Relaxed structures from a DFT study of a free-standing (011) film of 8 cation layers cut from polar orthorhombic (Pca21) Hf0.5Zr0.5O2; polar axis c, Hf and Zr in alternate planes, with 5 H2O taken up on each face per 37 Å² cell

They can include metastable forms, forms that only their symmetry keeps from distorting, and reference structures, such as a clean host or a free molecule. Many lattices were held, and may come from another functional. Learned potentials proposed many of the starting structures, and made any amorphous part.

A film (20 H, 8 Hf, 42 O and 8 Zr atoms), relaxed in r2SCAN+rVV10:
78
Lattice="5.2481 0 0 0.0182 7.1418 0 0 0 35.1" pbc="T T F"
H 0.865 5.03 7.021
O 0.501 5.338 7.853
H 0.404 4.523 8.479
H 2.338 1.449 8.742
O 2.705 2.347 8.812
H 1.293 6.344 8.82
H 4.432 6.136 9.026
H 1.905 2.846 9.081
H 4.693 2.982 9.09
O 0.175 3.472 9.496
O 1.6 6.996 9.512
H 2.584 6.791 9.684
O 4.111 6.504 9.861
H 3.452 1.888 10.34
H 3.577 5.073 10.785
O 3.992 1.719 11.15
Hf 0.21 0.042 11.319
O 1.362 1.724 11.399
O 3.524 4.454 11.546
Zr 0.188 3.405 11.633
O 0.946 5.289 11.644
O 4.038 6.935 12.832
Hf 2.784 1.649 12.995
O 1.375 0.059 13.2
Zr 2.474 5.391 13.199
O 4.465 2.81 13.366
O 1.708 3.388 13.386
O 3.822 5.099 14.745
O 1.208 5.373 14.947
Zr 5.081 7.032 14.853
O 3.267 1.049 14.953
Hf 0.151 3.553 15.073
O 0.705 1.579 15.432
O 4.08 3.328 16.589
O 1.477 3.584 16.725
Hf 2.802 5.195 16.689
Zr 2.474 1.71 16.781
O 4.504 6.478 16.77
O 1.855 6.885 17.203
O 3.77 1.523 18.379
O 1.156 1.776 18.523
Zr 5.077 3.401 18.582
O 3.313 4.66 18.588
Hf 0.132 7.106 18.552
O 0.705 5.148 18.973
O 4.018 6.877 20.104
O 1.356 0.014 20.33
Hf 2.735 1.608 20.294
O 4.45 2.845 20.439
Zr 2.424 5.295 20.385
O 1.775 3.319 20.73
O 3.816 5.097 21.929
Zr 5.057 6.977 21.981
O 1.167 5.348 22.146
O 3.264 1.011 22.175
Hf 0.1 3.493 22.274
O 0.682 1.515 22.599
O 3.894 3.231 23.648
Hf 2.794 5.015 23.819
O 1.393 3.557 23.888
Zr 2.401 1.767 24
O 4.536 6.385 24
O 1.891 6.815 24.328
H 0.932 6.652 24.464
H 4.324 7.126 24.635
O 3.786 1.318 25.488
H 0.106 1.829 25.674
O 1.093 1.79 25.828
O 2.964 4.803 25.861
H 3.094 3.912 26.206
H 3.645 0.753 26.275
H 1.219 0.989 26.404
H 1.601 5.955 26.801
H 3.674 5.831 26.898
O 1.327 6.716 27.344
O 3.975 6.556 27.518
H 0.383 6.574 27.584
H 3.203 6.704 28.079

A film (20 H, 8 Hf, 42 O and 8 Zr atoms), relaxed in r2SCAN+rVV10:
78
Lattice="5.2481 0 0 0.0182 7.1418 0 0 0 35.1" pbc="T T F"
H 0.876 5.03 7.021
O 0.512 5.338 7.854
H 0.417 4.523 8.479
H 2.351 1.447 8.744
O 2.719 2.345 8.813
H 1.306 6.342 8.82
H 4.446 6.136 9.027
H 1.919 2.845 9.081
H 4.709 2.981 9.092
O 0.192 3.472 9.497
O 1.614 6.994 9.512
H 2.598 6.789 9.685
O 4.125 6.502 9.863
H 3.468 1.887 10.341
H 3.594 5.071 10.787
O 4.009 1.719 11.15
Hf 0.227 0.04 11.32
O 1.379 1.723 11.399
O 3.542 4.452 11.549
Zr 0.206 3.404 11.635
O 0.964 5.288 11.645
O 4.053 6.934 12.832
Hf 2.802 1.648 12.995
O 1.391 0.059 13.201
Zr 2.491 5.391 13.2
O 4.484 2.806 13.367
O 1.726 3.387 13.387
O 3.843 5.098 14.744
O 1.228 5.372 14.948
Zr 5.099 7.031 14.852
O 3.285 1.046 14.952
Hf 0.172 3.551 15.073
O 0.724 1.577 15.433
O 4.099 3.325 16.588
O 1.498 3.583 16.726
Hf 2.824 5.194 16.689
Zr 2.496 1.709 16.782
O 4.527 6.476 16.771
O 1.879 6.884 17.203
O 3.794 1.521 18.379
O 1.18 1.774 18.524
Zr 5.1 3.399 18.58
O 3.34 4.66 18.587
Hf 0.159 7.103 18.552
O 0.732 5.145 18.974
O 4.048 6.876 20.106
O 1.387 0.011 20.329
Hf 2.764 1.606 20.296
O 4.48 2.844 20.439
Zr 2.456 5.292 20.386
O 1.807 3.317 20.732
O 3.848 5.095 21.93
Zr 5.089 6.975 21.983
O 1.2 5.347 22.148
O 3.296 1.01 22.177
Hf 0.133 3.492 22.274
O 0.716 1.513 22.599
O 3.928 3.231 23.65
Hf 2.826 5.014 23.82
O 1.426 3.554 23.888
Zr 2.436 1.766 24.002
O 4.569 6.385 24.001
O 1.924 6.814 24.33
H 0.965 6.652 24.465
H 4.356 7.125 24.637
O 3.819 1.318 25.491
H 0.138 1.831 25.673
O 1.125 1.788 25.829
O 2.993 4.801 25.862
H 3.141 3.913 26.205
H 3.675 0.755 26.279
H 1.242 0.985 26.404
H 1.587 5.94 26.81
H 3.67 5.841 26.901
O 1.317 6.704 27.349
O 3.965 6.569 27.522
H 0.371 6.572 27.588
H 3.188 6.714 28.079

A film (20 H, 8 Hf, 42 O and 8 Zr atoms), relaxed in r2SCAN+rVV10:
78
Lattice="5.2481 0 0 0.0182 7.1418 0 0 0 35.1" pbc="T T F"
H 0.873 5.019 7.016
O 0.512 5.325 7.851
H 0.421 4.511 8.476
H 2.359 1.433 8.742
O 2.727 2.331 8.81
H 1.312 6.329 8.816
H 4.452 6.124 9.025
H 1.928 2.832 9.078
H 4.718 2.967 9.091
O 0.2 3.459 9.495
O 1.62 6.98 9.508
H 2.604 6.774 9.681
O 4.131 6.489 9.861
H 3.476 1.875 10.339
H 3.602 5.057 10.785
O 4.017 1.706 11.148
Hf 0.234 0.027 11.317
O 1.387 1.709 11.397
O 3.551 4.439 11.547
Zr 0.215 3.39 11.633
O 0.972 5.276 11.642
O 4.061 6.921 12.83
Hf 2.81 1.635 12.993
O 1.399 0.046 13.199
Zr 2.499 5.378 13.198
O 4.492 2.793 13.366
O 1.734 3.374 13.384
O 3.851 5.086 14.743
Zr 5.107 7.019 14.85
O 1.236 5.359 14.946
O 3.293 1.034 14.951
Hf 0.18 3.538 15.072
O 0.733 1.564 15.432
O 4.11 3.314 16.588
O 1.508 3.57 16.723
Hf 2.832 5.182 16.687
Zr 2.506 1.696 16.782
O 4.535 6.465 16.769
O 1.888 6.872 17.203
O 3.802 1.51 18.379
O 1.188 1.762 18.522
Zr 5.109 3.388 18.58
O 3.348 4.649 18.586
Hf 0.166 7.091 18.55
O 0.74 5.134 18.972
O 4.056 6.865 20.106
O 1.395 0 20.328
Hf 2.771 1.595 20.295
O 4.486 2.834 20.438
Zr 2.464 5.281 20.384
O 1.813 3.307 20.728
O 3.855 5.086 21.928
Zr 5.098 6.964 21.983
O 1.208 5.336 22.147
O 3.305 1.001 22.175
Hf 0.14 3.482 22.273
O 0.724 1.504 22.596
O 3.936 3.225 23.65
Hf 2.831 5.007 23.818
O 1.434 3.545 23.887
Zr 2.447 1.758 23.998
O 4.575 6.372 23.999
O 1.928 6.81 24.323
H 0.971 6.647 24.464
H 4.364 7.116 24.634
O 3.839 1.301 25.481
H 0.163 1.828 25.679
O 1.15 1.792 25.834
O 2.987 4.803 25.864
H 3.067 3.911 26.218
H 3.698 0.741 26.27
H 1.277 0.992 26.414
H 1.675 5.973 26.798
H 3.737 5.814 26.903
O 1.398 6.728 27.35
O 4.047 6.536 27.521
H 0.454 6.578 27.587
H 3.277 6.692 28.084

A film (20 H, 8 Hf, 42 O and 8 Zr atoms), relaxed in r2SCAN+rVV10:
78
Lattice="5.2481 0 0 0.0182 7.1418 0 0 0 34.6" pbc="T T F"
H 1.652 1.827 6.988
O 0.764 1.546 7.249
H 0.474 2.303 7.808
H 1.168 0.381 8.253
O 3.021 2.709 8.318
H 3.816 3.275 8.433
H 4.309 6.249 8.538
H 2.26 3.187 8.691
H 0.497 4.538 8.743
O 1.351 6.789 8.933
O 0.258 3.635 8.986
H 2.343 6.73 9.083
O 3.957 6.477 9.403
H 3.494 1.87 9.762
H 3.545 5.075 10.299
O 3.996 1.727 10.604
Hf 0.16 0.031 10.798
O 1.344 1.708 10.815
Zr 0.18 3.394 11.122
O 3.501 4.435 11.05
O 0.909 5.293 11.157
O 3.974 6.927 12.3
Hf 2.754 1.642 12.439
O 1.314 0.084 12.675
Zr 2.429 5.398 12.683
O 4.437 2.773 12.85
O 1.668 3.37 12.85
O 3.783 5.086 14.22
Zr 5.031 7.032 14.325
O 3.213 1.037 14.416
O 1.164 5.368 14.413
Hf 0.109 3.541 14.549
O 0.653 1.567 14.932
O 4.042 3.32 16.066
O 1.443 3.576 16.192
Hf 2.766 5.186 16.169
O 4.467 6.471 16.243
Zr 2.439 1.7 16.251
O 1.821 6.877 16.681
O 3.738 1.514 17.852
O 1.125 1.771 17.997
Hf 0.101 7.098 18.023
Zr 5.042 3.395 18.057
O 3.278 4.65 18.065
O 0.673 5.14 18.444
O 3.986 6.865 19.579
O 1.326 0.009 19.801
Hf 2.702 1.601 19.759
O 4.417 2.841 19.914
Zr 2.391 5.285 19.87
O 1.742 3.307 20.204
O 3.776 5.085 21.419
Zr 5.027 6.97 21.449
O 3.233 1.011 21.646
O 1.116 5.337 21.598
Hf 0.072 3.49 21.744
O 0.658 1.513 22.07
O 3.875 3.2 23.131
Hf 2.796 5.003 23.332
O 1.366 3.558 23.375
Zr 2.367 1.763 23.452
O 4.522 6.386 23.458
O 1.844 6.805 23.773
H 0.88 6.633 23.875
H 4.283 7.091 24.13
O 3.724 1.226 24.981
H 5.24 1.655 25.184
O 0.992 1.752 25.311
O 3.056 4.846 25.321
H 3.336 0.737 25.726
H 3.91 4.55 25.715
H 1.255 1.015 25.904
H 0.707 3.599 26.059
H 2.519 5.971 26.163
O 0.184 4.294 26.489
H 0.754 5.075 26.481
O 2.075 6.742 26.687
H 2.304 6.619 27.612

A film (20 H, 8 Hf, 42 O and 8 Zr atoms), relaxed in r2SCAN+rVV10:
78
Lattice="5.2481 0 0 0.0182 7.1418 0 0 0 34" pbc="T T F"
H 4.6 1.355 7.007
O 0.304 1.487 7.091
H 0.369 2.353 7.56
H 1.118 0.362 7.944
O 3.016 2.628 8.037
H 3.701 3.315 8.129
H 2.164 3.035 8.289
H 4.379 6.112 8.287
H 0.644 4.564 8.449
O 1.399 6.798 8.61
O 0.342 3.674 8.672
H 2.394 6.779 8.724
O 4.006 6.498 9.086
H 3.531 1.899 9.457
H 3.587 5.11 10.004
O 4.044 1.745 10.296
Hf 0.206 0.055 10.487
O 1.392 1.727 10.503
O 3.549 4.455 10.742
Zr 0.231 3.415 10.81
O 0.954 5.316 10.847
O 4.024 6.948 11.991
Hf 2.804 1.665 12.129
O 1.362 0.107 12.363
Zr 2.476 5.42 12.372
O 4.486 2.795 12.539
O 1.714 3.392 12.536
O 3.828 5.106 13.909
Zr 5.079 7.054 14.014
O 3.259 1.06 14.106
O 1.21 5.389 14.102
Hf 0.153 3.563 14.241
O 0.697 1.589 14.621
O 4.087 3.342 15.757
Zr 2.479 1.72 15.94
O 1.487 3.598 15.881
Hf 2.808 5.207 15.855
O 4.507 6.494 15.931
O 1.861 6.896 16.371
O 3.772 1.537 17.543
O 1.16 1.79 17.684
Hf 0.133 7.122 17.712
Zr 5.079 3.411 17.753
O 3.315 4.671 17.753
O 0.705 5.162 18.133
O 4.017 6.89 19.266
O 1.354 0.031 19.49
Hf 2.735 1.621 19.457
Zr 2.421 5.311 19.545
O 4.451 2.851 19.607
O 1.773 3.332 19.888
O 3.816 5.105 21.086
Zr 5.054 6.992 21.143
O 3.252 1.012 21.343
O 1.167 5.363 21.3
Hf 0.106 3.508 21.44
O 0.683 1.531 21.766
O 3.883 3.225 22.786
Hf 2.81 5.033 22.97
O 1.389 3.585 23.07
O 4.533 6.385 23.143
Zr 2.388 1.775 23.165
O 1.858 6.814 23.505
H 0.898 6.636 23.613
H 4.29 7.1 23.811
O 3.785 1.241 24.623
H 0.01 1.557 24.817
O 1 1.745 24.998
O 3.082 4.796 24.994
H 3.929 4.443 25.305
H 3.43 0.785 25.433
H 0.943 2.626 25.448
H 1.612 4.463 25.727
O 0.706 4.203 26.047
H 2.737 6.201 26.033
H 1.778 0.27 26.246
O 2.61 7.006 26.581
H 0.716 4.375 26.993

A film (20 H, 8 Hf, 42 O and 8 Zr atoms), relaxed in r2SCAN+rVV10:
78
Lattice="5.2481 0 0 0.0182 7.1418 0 0 0 34.2" pbc="T T F"
H 5.223 1.579 7.011
O 0.845 1.739 7.402
H 2.561 2.277 7.431
O 3.44 2.212 7.838
H 0.64 2.508 8.029
H 3.809 3.099 7.986
H 1.312 0.417 8.247
H 4.428 5.922 8.603
H 0.755 4.502 8.688
O 0.187 3.748 8.892
O 1.484 6.784 8.863
H 2.481 6.708 9.002
O 4.054 6.464 9.305
H 3.581 1.788 9.602
H 3.579 5.084 10.238
O 4.039 1.727 10.47
Hf 0.219 0.044 10.701
O 1.39 1.735 10.697
Zr 0.217 3.411 11.011
O 3.532 4.436 10.98
O 0.953 5.302 11.066
O 4.023 6.945 12.198
Hf 2.796 1.662 12.322
O 1.361 0.107 12.567
Zr 2.47 5.414 12.59
O 4.489 2.768 12.734
O 1.709 3.38 12.756
O 3.826 5.092 14.116
Zr 5.068 7.051 14.219
O 3.248 1.055 14.308
O 1.201 5.386 14.311
Hf 0.15 3.552 14.443
O 0.687 1.578 14.834
O 4.084 3.333 15.963
Zr 2.476 1.71 16.144
O 1.483 3.589 16.082
Hf 2.803 5.198 16.064
O 4.498 6.49 16.135
O 1.856 6.887 16.58
O 3.768 1.529 17.748
O 1.157 1.784 17.889
Hf 0.129 7.115 17.917
Zr 5.075 3.402 17.958
O 3.31 4.661 17.96
O 0.699 5.155 18.337
O 4.012 6.883 19.47
O 1.348 0.024 19.695
Hf 2.73 1.614 19.661
O 4.448 2.842 19.813
Zr 2.415 5.304 19.75
O 1.769 3.324 20.094
O 3.812 5.098 21.29
Zr 5.049 6.985 21.347
O 3.248 1.004 21.548
O 1.163 5.357 21.506
Hf 0.102 3.501 21.644
O 0.678 1.523 21.971
O 3.879 3.218 22.99
Hf 2.805 5.027 23.173
O 1.385 3.577 23.274
O 4.529 6.377 23.347
Zr 2.385 1.768 23.371
O 1.854 6.808 23.711
H 0.894 6.63 23.818
H 4.287 7.093 24.015
O 3.784 1.233 24.826
H 0.009 1.551 25.023
O 0.999 1.742 25.206
O 3.075 4.788 25.197
H 3.923 4.437 25.509
H 3.429 0.776 25.635
H 0.938 2.624 25.652
H 1.601 4.462 25.925
O 0.694 4.206 26.243
H 2.733 6.193 26.232
H 1.777 0.263 26.449
O 2.608 6.997 26.781
H 0.702 4.383 27.189
